Relaxed surfaces of CaGe3Se4 (R3m)

Miller indices refer to the conventional cell with roughly a = 8.0 Å, c = 10.1 Å. A slab's termination, or an adsorbate's site, needn't be the most stable one. Unless it was free, the lattice is the bulk crystal's, which may come from another functional.

A (10-14) slab (5 Ca, 15 Ge and 20 Se atoms), relaxed in r2SCAN with the first 16 atoms held:
40
Lattice="7.9982 0 0 0 9.9047 0 0 0 28.3883" pbc="T T F"
Se 1.938 5.192 12.041
Se 6.061 5.192 12.041
Ge 2.025 0.37 12.516
Ge 5.973 0.37 12.516
Se 0 1.936 13.322
Se 3.999 1.863 13.331
Ca 0 6.907 13.37
Ge 3.999 7.086 13.751
Se 2.061 8.638 14.544
Se 5.937 8.638 14.544
Ge 1.974 3.816 15.018
Ge 6.024 3.816 15.018
Se 0 5.309 15.834
Se 3.999 5.382 15.825
Ca 3.999 0.448 15.873
Ge 0 0.628 16.254
Ge 2.008 3.26 7.746
Ge 5.991 3.26 7.746
Se 3.999 4.789 8.331
Se 0 4.727 8.54
Ge 3.999 0.208 8.989
Se 2.032 1.615 9.739
Se 5.966 1.615 9.739
Ge 1.919 6.87 10.102
Ge 6.079 6.87 10.102
Ca 3.999 3.428 10.838
Se 0 8.355 10.889
Se 3.999 8.386 11.011
Ge 0 3.675 11.088
Se 1.939 2.161 17.077
Se 6.06 2.161 17.077
Ge 1.919 7.395 17.368
Ge 6.079 7.395 17.368
Ca 0 3.874 18.239
Ge 3.999 4.277 18.291
Se 0 8.832 18.326
Se 3.999 8.811 18.306
Se 2.049 5.563 19.438
Se 5.949 5.563 19.438
Ca 3.999 7.156 20.417
